Relaxed structures from a DFT study of these cases:
- MoCl5 adsorbed on a full inhibitor layer of acetic acid (bound by AcOH → C2H3O2* + H*; 3.2 per nm²) on bare C54-TiSi2(001)
- the reaction MoCl5 → MoCl4* + Cl* at a full inhibitor layer of acetic acid (bound by AcOH → C2H3O2* + H*; 3.2 per nm²) on bare C54-TiSi2(001)
- MoCl5 adsorbed on a full inhibitor layer of acetic acid (bound by AcOH → C2H3O2* + H*; 3.2 per nm²), less one molecule per cell, on bare C54-TiSi2(001)
- the reaction MoCl5 → MoCl4* + Cl* at a full inhibitor layer of acetic acid (bound by AcOH → C2H3O2* + H*; 3.2 per nm²), less one molecule per cell, on bare C54-TiSi2(001)

They can include metastable forms and reference structures, such as a clean host or a free molecule. Learned potentials proposed many of the starting structures, and made any amorphous part.

A slab (C8Cl5H16MoO8Si64Ti32, net moment 1.1 μB), relaxed in r2SCAN+rVV10 with the first 48 atoms held:
134
Lattice="12.5473 0 0 -1.763 12.492 0 0 0 25" pbc="T T F"
Si 4.962 0.254 6
Ti 2.242 0.781 6
Si 12.07 1.307 6
Si 9.447 1.816 6
Ti 6.727 2.342 6
Si 4.008 2.869 6
Si 1.384 3.377 6
Ti 11.212 3.904 6
Si 8.493 4.43 6
Si 5.869 4.939 6
Ti 3.15 5.465 6
Si 0.43 5.992 6
Si 10.354 6.5 6
Ti 7.634 7.027 6
Si 4.915 7.553 6
Si 2.292 8.062 6
Ti -0.428 8.588 6
Si 9.4 9.115 6
Si 6.776 9.623 6
Ti 4.057 10.15 6
Si 1.338 10.676 6
Si -1.286 11.184 6
Ti 8.542 11.711 6
Si 5.822 12.238 6
Ti 0 0 8.127
Si 9.828 0.527 8.127
Si 7.204 1.035 8.127
Ti 4.485 1.562 8.127
Si 1.765 2.088 8.127
Si 11.689 2.596 8.127
Ti 8.97 3.123 8.127
Si 6.25 3.65 8.127
Si 3.627 4.158 8.127
Ti 0.907 4.684 8.127
Si 10.735 5.211 8.127
Si 8.112 5.719 8.127
Ti 5.392 6.246 8.127
Si 2.673 6.773 8.127
Si 0.049 7.281 8.127
Ti 9.877 7.808 8.127
Si 7.158 8.334 8.127
Si 4.534 8.842 8.127
Ti 1.815 9.369 8.127
Si -0.905 9.896 8.127
Si 9.019 10.404 8.127
Ti 6.299 10.931 8.127
Si 3.58 11.457 8.127
Si 0.956 11.965 8.127
Ti 10.753 1.544 10.229
Si 5.42 2.629 10.237
Ti 7.15 4.713 10.242
Ti 3.596 7.817 10.246
Si 5.429 9.887 10.235
Si 2.801 10.37 10.241
Si 7.187 12.025 10.228
Ti 6.271 0.038 10.277
Si 3.519 0.523 10.304
Si 8.066 2.103 10.265
Ti 2.676 3.126 10.278
Si -0.073 3.62 10.27
Si 9.866 4.17 10.259
Si 4.426 5.283 10.308
Si 1.854 5.725 10.306
Ti 11.646 6.22 10.282
Si 8.949 6.73 10.287
Si 6.343 7.304 10.258
Si 0.837 8.374 10.298
Si 9.781 11.488 10.296
Si 0.943 1.012 10.367
Si 10.833 8.852 10.363
Ti 8.092 9.338 10.355
Ti 0.019 10.942 10.369
Si 10.46 2.883 12.248
Si 3.41 1.839 12.319
Si 7.476 3.35 12.269
Si 7.589 10.939 12.277
Si 5.109 11.066 12.296
Si 5.811 1.526 12.373
Ti 4.912 3.967 12.364
Si 1.957 4.391 12.371
Si -0.511 4.876 12.409
Si 6.704 6.01 12.396
Si 4.355 6.803 12.438
Si 10.902 7.453 12.351
Si 3.32 9.192 12.363
Si 0.949 9.727 12.413
Ti 2.581 11.768 12.397
Ti 8.465 0.827 12.515
Ti 9.405 5.341 12.532
Ti 1.261 6.981 12.461
Ti 5.982 8.671 12.456
Si -0.883 12.123 12.499
Si 11.092 0.357 12.557
Ti 0.379 2.348 12.601
Si 8.539 7.813 12.576
Ti 10.071 10.136 12.579
H 9.37 2.298 13.375
H 8.2 4.026 13.437
O 2.25 1.549 13.526
O 3.261 4.615 13.512
H 6.134 4.921 13.529
O -0.369 7.723 13.479
H 11.152 5.369 13.622
O 1.499 11.975 13.915
C 2.065 0.122 14.024
C 3.416 6.052 13.977
C -0.103 9.14 13.969
O -1.297 9.769 14.023
O 2.168 6.584 14.075
O 8.577 8.289 14.348
O 6.409 8.769 14.451
Mo 10.403 1.739 14.741
Cl 8.113 0.774 14.906
Cl 0.014 2.917 14.927
C 7.522 8.637 15.013
Cl 9.576 4.117 15.135
Cl 9.323 11.858 15.064
H 5.072 5.541 15.281
C 4.101 6.034 15.318
H 1.399 8.328 15.28
C 0.559 9.017 15.315
C 1.664 0.162 15.471
H 4.242 7.064 15.648
H 0.92 9.996 15.628
H 0.78 0.75 15.668
H -0.294 11.637 15.804
H 2.507 0.574 16.034
H 3.455 5.515 16.029
H -0.177 8.654 16.036
C 7.689 8.894 16.464
H 8.18 9.865 16.575
H 8.341 8.142 16.906
H 6.723 8.926 16.96
Cl 10.486 1.682 17.108

A slab (C8Cl5H16MoO8Si64Ti32), relaxed in r2SCAN+rVV10 with the first 48 atoms held:
134
Lattice="12.5473 0 0 -1.763 12.492 0 0 0 25" pbc="T T F"
Si 4.962 0.254 6
Ti 2.242 0.781 6
Si 12.07 1.307 6
Si 9.447 1.816 6
Ti 6.727 2.342 6
Si 4.008 2.869 6
Si 1.384 3.377 6
Ti 11.212 3.904 6
Si 8.493 4.43 6
Si 5.869 4.939 6
Ti 3.15 5.465 6
Si 0.43 5.992 6
Si 10.354 6.5 6
Ti 7.634 7.027 6
Si 4.915 7.553 6
Si 2.292 8.062 6
Ti -0.428 8.588 6
Si 9.4 9.115 6
Si 6.776 9.623 6
Ti 4.057 10.15 6
Si 1.338 10.676 6
Si -1.286 11.184 6
Ti 8.542 11.711 6
Si 5.822 12.238 6
Ti 0 0 8.127
Si 9.828 0.527 8.127
Si 7.204 1.035 8.127
Ti 4.485 1.562 8.127
Si 1.765 2.088 8.127
Si 11.689 2.596 8.127
Ti 8.97 3.123 8.127
Si 6.25 3.65 8.127
Si 3.627 4.158 8.127
Ti 0.907 4.684 8.127
Si 10.735 5.211 8.127
Si 8.112 5.719 8.127
Ti 5.392 6.246 8.127
Si 2.673 6.773 8.127
Si 0.049 7.281 8.127
Ti 9.877 7.808 8.127
Si 7.158 8.334 8.127
Si 4.534 8.842 8.127
Ti 1.815 9.369 8.127
Si -0.905 9.896 8.127
Si 9.019 10.404 8.127
Ti 6.299 10.931 8.127
Si 3.58 11.457 8.127
Si 0.956 11.965 8.127
Si 8.075 2.079 10.243
Si 5.401 2.642 10.249
Si -0.053 3.64 10.246
Si 6.342 7.303 10.243
Ti 3.584 7.823 10.245
Si 5.414 9.887 10.231
Si 7.168 12.002 10.23
Ti 6.264 0.017 10.253
Si 3.52 0.544 10.322
Si 0.925 1.02 10.346
Ti 10.749 1.575 10.283
Ti 2.676 3.143 10.284
Si 9.866 4.187 10.264
Ti 7.168 4.689 10.3
Si 1.88 5.721 10.31
Ti 11.663 6.227 10.274
Si 8.961 6.714 10.285
Si 0.846 8.372 10.288
Si 10.844 8.834 10.324
Ti 8.092 9.319 10.331
Si 2.792 10.38 10.262
Ti 0.031 10.94 10.347
Si 9.823 11.468 10.255
Si 4.45 5.266 10.376
Si 11.143 0.14 12.345
Si 5.785 1.458 12.31
Si 10.356 3.009 12.305
Si 7.551 3.191 12.31
Si 10.93 7.481 12.323
Si 7.555 10.866 12.272
Si 5.069 11.079 12.279
Si 3.361 1.882 12.354
Si 1.981 4.403 12.383
Si -0.479 4.857 12.391
Si 6.715 6.094 12.384
Si 4.291 6.847 12.448
Si 3.296 9.201 12.388
Si 0.926 9.735 12.407
Si -0.824 12.094 12.435
Ti 8.477 0.792 12.461
Ti 0.359 2.378 12.478
Ti 5.002 3.917 12.49
Ti 1.297 7.03 12.463
Si 8.542 7.847 12.522
Ti 5.95 8.67 12.457
Ti 10.103 10.089 12.464
Ti 2.517 11.788 12.453
Ti 9.462 5.413 12.575
O 2.138 1.612 13.538
O 3.26 4.634 13.547
H 6.095 5.239 13.544
O -0.375 7.762 13.485
H 9.722 1.881 13.575
H 8.094 4.178 13.595
H 11.307 5.339 13.648
C 1.977 0.167 13.997
C 3.376 6.065 13.999
C -0.139 9.185 13.962
O -1.347 9.814 13.991
O 1.447 12.076 13.991
O 2.109 6.562 14.111
O 8.587 8.42 14.266
O 6.392 8.727 14.46
Mo 8.89 3.018 14.576
Cl 8.193 0.578 14.821
Cl 11.603 2.706 14.776
Cl 6.385 3.218 15.026
Cl 9.31 5.443 15.047
C 7.533 8.667 14.973
H 5.06 5.635 15.306
C 4.076 6.099 15.332
H 1.371 8.424 15.288
C 0.506 9.084 15.317
C 1.367 0.195 15.368
H 0.416 0.721 15.376
H 4.182 7.141 15.638
H 0.828 10.073 15.64
H -0.567 11.665 15.702
H -0.223 8.684 16.026
H 2.059 0.691 16.053
H 3.45 5.574 16.058
C 7.744 8.87 16.428
H 8.533 9.607 16.579
Cl 9.052 2.834 16.922
H 8.096 7.929 16.858
H 6.824 9.184 16.912

A slab (C8Cl5H16MoO8Si64Ti32, net moment 0.8 μB), relaxed in r2SCAN+rVV10 with the first 48 atoms held:
134
Lattice="12.5473 0 0 -1.763 12.492 0 0 0 25" pbc="T T F"
Si 4.962 0.254 6
Ti 2.242 0.781 6
Si 12.07 1.307 6
Si 9.447 1.816 6
Ti 6.727 2.342 6
Si 4.008 2.869 6
Si 1.384 3.377 6
Ti 11.212 3.904 6
Si 8.493 4.43 6
Si 5.869 4.939 6
Ti 3.15 5.465 6
Si 0.43 5.992 6
Si 10.354 6.5 6
Ti 7.634 7.027 6
Si 4.915 7.553 6
Si 2.292 8.062 6
Ti -0.428 8.588 6
Si 9.4 9.115 6
Si 6.776 9.623 6
Ti 4.057 10.15 6
Si 1.338 10.676 6
Si -1.286 11.184 6
Ti 8.542 11.711 6
Si 5.822 12.238 6
Ti 0 0 8.127
Si 9.828 0.527 8.127
Si 7.204 1.035 8.127
Ti 4.485 1.562 8.127
Si 1.765 2.088 8.127
Si 11.689 2.596 8.127
Ti 8.97 3.123 8.127
Si 6.25 3.65 8.127
Si 3.627 4.158 8.127
Ti 0.907 4.684 8.127
Si 10.735 5.211 8.127
Si 8.112 5.719 8.127
Ti 5.392 6.246 8.127
Si 2.673 6.773 8.127
Si 0.049 7.281 8.127
Ti 9.877 7.808 8.127
Si 7.158 8.334 8.127
Si 4.534 8.842 8.127
Ti 1.815 9.369 8.127
Si -0.905 9.896 8.127
Si 9.019 10.404 8.127
Ti 6.299 10.931 8.127
Si 3.58 11.457 8.127
Si 0.956 11.965 8.127
Ti 10.77 1.559 10.235
Si -0.047 3.656 10.223
Si 8.944 6.731 10.247
Ti 3.587 7.827 10.25
Si 5.418 9.885 10.222
Si 7.166 12.027 10.222
Ti 6.279 0 10.266
Si 3.534 0.491 10.323
Si 0.924 0.978 10.263
Si 8.063 2.119 10.318
Si 5.418 2.662 10.293
Ti 2.674 3.13 10.266
Si 9.859 4.178 10.27
Ti 7.168 4.695 10.318
Si 1.889 5.741 10.286
Ti 11.656 6.198 10.34
Si 6.331 7.295 10.262
Si 0.838 8.375 10.279
Si 10.835 8.833 10.324
Ti 8.081 9.338 10.321
Si 2.793 10.401 10.282
Ti 0.026 10.925 10.315
Si 9.811 11.463 10.254
Si 4.47 5.242 10.399
Si 11.185 0.197 12.337
Si 5.83 1.358 12.297
Si 3.368 1.834 12.321
Ti 0.499 2.326 12.28
Si 10.49 2.965 12.29
Si 1.968 4.424 12.296
Si 10.913 7.508 12.336
Si 7.579 10.922 12.266
Si 5.105 11.079 12.266
Si 6.65 6.059 12.431
Si 3.307 9.221 12.391
Si 0.928 9.765 12.399
Si -0.869 12.036 12.371
Ti 8.626 0.885 12.462
Si 7.594 3.384 12.485
Ti 9.34 5.456 12.504
Si 4.281 6.87 12.457
Ti 1.308 7.09 12.454
Si 8.522 7.881 12.46
Ti 5.946 8.683 12.455
Ti 10.046 10.059 12.471
Ti 4.966 3.842 12.63
Si -0.412 4.799 12.601
Ti 2.512 11.789 12.575
O 2.06 1.595 13.432
H 9.633 2.292 13.386
H 8.492 4.157 13.491
O 3.183 4.715 13.471
O -0.38 7.806 13.47
H 6.144 5.134 13.64
C 1.838 0.151 13.942
H -0.401 5.194 14.041
C 3.315 6.117 13.98
C -0.146 9.226 13.953
O -1.349 9.859 13.974
O 1.275 12.047 14.038
O 2.053 6.616 14.121
O 8.605 8.618 14.164
Mo 6.87 1.942 14.493
O 6.407 8.766 14.457
Cl 4.053 12.198 14.705
Cl 9.632 5.806 14.79
Cl 8.828 0.551 14.882
C 7.571 8.814 14.915
Cl 4.736 2.926 14.959
H 0.211 0.88 15.159
C 1.133 0.304 15.263
H 5.024 5.724 15.285
C 4.019 6.139 15.314
H 1.387 8.529 15.295
C 0.482 9.132 15.317
H 4.076 7.182 15.632
H 0.729 10.135 15.662
H -0.886 11.81 15.65
H 1.8 0.813 15.963
H 3.418 5.579 16.034
H -0.236 8.67 15.999
Cl 7.708 3.434 16.062
C 7.836 9.087 16.349
H 8.603 9.859 16.433
H 8.247 8.177 16.794
H 6.927 9.384 16.862
